Relaxed structures: P63/mmc Cd(0001) on I-42d CuGaTe2(103)

8 cells of Cd(0001) on 1 of CuGaTe2(103), with [11-20] along [010]; the film is strained by +4.7% and +0.7% in the plane and −5.9% along its normal. The learned potential PET-MAD placed the film on the substrate, for up to three pairs of terminations. DFT then relaxed up to 6 Å on each side of the interface, with the rest of the substrate held and the rest of the film rigid, and the same atoms of each slab alone.

The interface (Cd40Cu14Ga14Te28), relaxed in r2SCAN+rVV10:
96
Lattice="6.003 0 0 -3.0015 10.8125 0 0 0 50.4" pbc="T T F"
Te -1.651 6.221 7.617
Te 4.419 2.009 8.454
Ga -0.498 4.366 8.755
Te 1.428 8.632 9.364
Ga 5.609 0.08 9.679
Cu 3.094 6.653 9.803
Te 1.583 4.574 10.329
Cu 3.085 2.483 10.632
Te 1.605 0.454 11.259
Ga 0.019 9.018 11.549
Te -1.593 7 11.991
Ga 0.019 4.947 12.416
Te 4.501 2.816 12.768
Cu 0 0.785 13.239
Te 1.57 9.519 13.654
Cu 3.002 7.441 14.07
Te 1.501 5.42 14.523
Ga 3.002 3.285 14.9
Te 1.432 1.206 15.316
Ga 0 9.941 15.731
Te -1.501 7.805 16.108
Cu 0 5.784 16.562
Te 4.571 3.706 16.977
Cu 0 1.628 17.393
Te 1.501 10.42 17.847
Ga 3.002 8.284 18.224
Te 1.432 6.206 18.639
Ga 3.002 4.128 19.055
Te 1.501 1.992 19.432
Cu 0 10.784 19.885
Te -1.432 8.705 20.301
Cu 0 6.627 20.716
Te 4.502 4.606 21.17
Ga 0 2.471 21.547
Te 4.433 0.393 21.962
Ga 3.002 9.127 22.378
Te 1.501 6.991 22.755
Cu 3.002 4.97 23.208
Te 1.57 2.892 23.624
Cu 3.002 0.814 24.039
Te -1.501 9.606 24.493
Ga 0 7.47 24.87
Te 4.444 5.37 25.268
Ga 0.035 3.333 25.759
Te 4.516 1.188 26.036
Cu 2.925 9.923 26.464
Te 1.572 7.834 26.933
Cu 2.981 5.741 27.307
Te 1.469 3.797 27.984
Ga 2.966 1.622 28.111
Te -1.503 10.273 28.445
Ga 0.176 8.293 29.171
Te -1.561 6.231 29.354
Cu -0.096 4.252 30.132
Te 4.634 1.903 30.161
Cu -2.685 10.764 30.573
Cd 1.551 8.897 31.357
Cd 2.405 1.006 32.039
Cd 3.079 6.409 32.008
Cd 0.164 6.397 32.168
Cd 1.557 3.774 32.268
Cd -1.496 9.011 32.257
Cd 4.553 3.843 32.531
Cd 5.475 0.545 32.903
Cd 0.185 9.998 34.647
Cd -1.366 7.264 34.785
Cd 1.618 7.32 34.827
Cd 1.481 1.874 34.875
Cd 3.015 4.679 34.926
Cd 4.436 2.007 35.049
Cd 0.088 4.637 35.011
Cd 3.198 9.841 35.16
Cd 0.081 1.015 37.54
Cd 3.083 1.015 37.54
Cd 1.582 3.718 37.54
Cd 4.584 3.718 37.54
Cd 0.081 6.421 37.54
Cd 3.083 6.421 37.54
Cd -1.419 9.125 37.54
Cd 1.582 9.125 37.54
Cd 1.579 1.881 40.118
Cd 4.581 1.881 40.118
Cd 0.079 4.584 40.118
Cd 3.08 4.584 40.118
Cd -1.422 7.288 40.118
Cd 1.579 7.288 40.118
Cd 0.079 9.991 40.118
Cd 3.08 9.991 40.118
Cd 0.077 1.02 42.805
Cd 3.079 1.02 42.805
Cd 1.578 3.723 42.805
Cd 4.58 3.723 42.805
Cd 0.077 6.426 42.805
Cd 3.079 6.426 42.805
Cd -1.423 9.129 42.805
Cd 1.578 9.129 42.805

The strained slab of P63/mmc Cd(0001) alone (Cd40), relaxed in r2SCAN+rVV10:
40
Lattice="6.003 0 0 -3.0015 10.8125 0 0 0 24" pbc="T T F"
Cd 0.102 1.006 6.736
Cd 3.103 1.006 6.736
Cd 1.603 3.71 6.736
Cd 4.604 3.71 6.736
Cd 0.102 6.413 6.736
Cd 3.104 6.413 6.736
Cd -1.399 9.116 6.736
Cd 1.603 9.116 6.736
Cd 1.604 1.87 9.424
Cd 4.606 1.87 9.424
Cd 0.103 4.573 9.424
Cd 3.105 4.573 9.424
Cd -1.397 7.277 9.424
Cd 1.604 7.277 9.424
Cd 0.103 9.98 9.424
Cd 3.105 9.98 9.424
Cd 0.106 1.002 11.998
Cd 3.108 1.002 11.998
Cd 1.607 3.705 11.998
Cd 4.609 3.705 11.998
Cd 0.106 6.408 11.998
Cd 3.108 6.408 11.998
Cd -1.394 9.111 11.998
Cd 1.607 9.111 11.998
Cd 1.604 1.868 14.576
Cd 4.606 1.868 14.576
Cd 0.103 4.571 14.576
Cd 3.105 4.571 14.576
Cd -1.397 7.274 14.576
Cd 1.604 7.274 14.576
Cd 0.103 9.978 14.576
Cd 3.105 9.978 14.576
Cd 0.102 1.006 17.264
Cd 3.104 1.006 17.264
Cd 1.603 3.71 17.264
Cd 4.605 3.71 17.264
Cd 0.102 6.413 17.264
Cd 3.104 6.413 17.264
Cd -1.398 9.116 17.264
Cd 1.603 9.116 17.264

The interface (Cd40Cu14Ga14Te28), relaxed in r2SCAN+rVV10:
96
Lattice="6.003 0 0 -3.0015 10.8125 0 0 0 50.4" pbc="T T F"
Te 1.122 4.409 7.599
Cu 2.823 5.943 8.346
Te 1.323 0.421 8.382
Cu 2.476 2.634 8.813
Ga -0.434 9.448 9.599
Te -1.478 7.041 9.693
Ga 0.08 4.872 9.918
Te 4.49 2.782 10.344
Cu 0.183 0.795 10.665
Te 1.598 9.581 11.221
Cu 2.935 7.433 11.68
Te 1.489 5.373 12.101
Ga 3.028 3.264 12.467
Te 1.432 1.206 12.893
Ga 0 9.941 13.308
Te -1.501 7.805 13.685
Cu 0 5.784 14.139
Te 4.571 3.706 14.554
Cu 0 1.628 14.97
Te 1.501 10.42 15.423
Ga 3.002 8.284 15.8
Te 1.432 6.206 16.216
Ga 3.002 4.128 16.631
Te 1.501 1.992 17.008
Cu 0 10.784 17.462
Te -1.432 8.705 17.877
Cu 0 6.627 18.293
Te 4.502 4.606 18.746
Ga 0 2.471 19.124
Te 4.433 0.393 19.539
Ga 3.002 9.127 19.954
Te 1.501 6.991 20.331
Cu 3.002 4.97 20.785
Te 1.57 2.892 21.201
Cu 3.002 0.814 21.616
Te -1.501 9.606 22.07
Ga 0 7.47 22.447
Te 4.433 5.392 22.862
Ga 0 3.314 23.278
Te 4.502 1.178 23.655
Cu 3.002 9.97 24.108
Te 1.57 7.891 24.524
Cu 3.001 5.816 24.933
Te 1.516 3.789 25.375
Ga 3.004 1.646 25.774
Te -1.562 10.372 26.182
Ga -0.042 8.244 26.572
Te -1.543 6.152 27.005
Cu -0.007 4.156 27.367
Te 4.584 2.082 27.828
Cu 2.913 10.764 28.18
Te 1.525 8.684 28.629
Te 1.489 4.566 29.411
Ga 3.253 6.711 29.373
Ga 3.126 2.498 30.044
Te 1.327 0.418 30.293
Cd 0.195 9.319 31.109
Cd -1.677 7.182 31.817
Cd -0.121 4.612 32.007
Cd 4.316 1.963 32.406
Cd 2.921 4.681 32.529
Cd 2.651 9.918 32.507
Cd 1.298 7.198 32.587
Cd 1.22 2.085 32.705
Cd 4.176 0.137 34.866
Cd -0.266 8.307 34.893
Cd 1.236 0.1 34.987
Cd 2.785 2.849 35.046
Cd 1.289 5.55 35.045
Cd 4.333 5.61 35.001
Cd 2.798 8.236 35.011
Cd -0.28 2.917 35.064
Cd 1.274 2.013 37.575
Cd 4.275 2.013 37.575
Cd -0.227 4.717 37.575
Cd 2.775 4.717 37.575
Cd -1.728 7.42 37.575
Cd 1.274 7.42 37.575
Cd -0.227 10.123 37.575
Cd 2.775 10.123 37.575
Cd 1.271 0.176 40.153
Cd 4.272 0.176 40.153
Cd -0.23 2.88 40.153
Cd 2.772 2.88 40.153
Cd 1.271 5.583 40.153
Cd 4.272 5.583 40.153
Cd -0.23 8.286 40.153
Cd 2.772 8.286 40.153
Cd 1.27 2.018 42.841
Cd 4.271 2.018 42.841
Cd -0.231 4.721 42.841
Cd 2.771 4.721 42.841
Cd -1.732 7.424 42.841
Cd 1.27 7.424 42.841
Cd -0.231 10.127 42.841
Cd 2.771 10.127 42.841
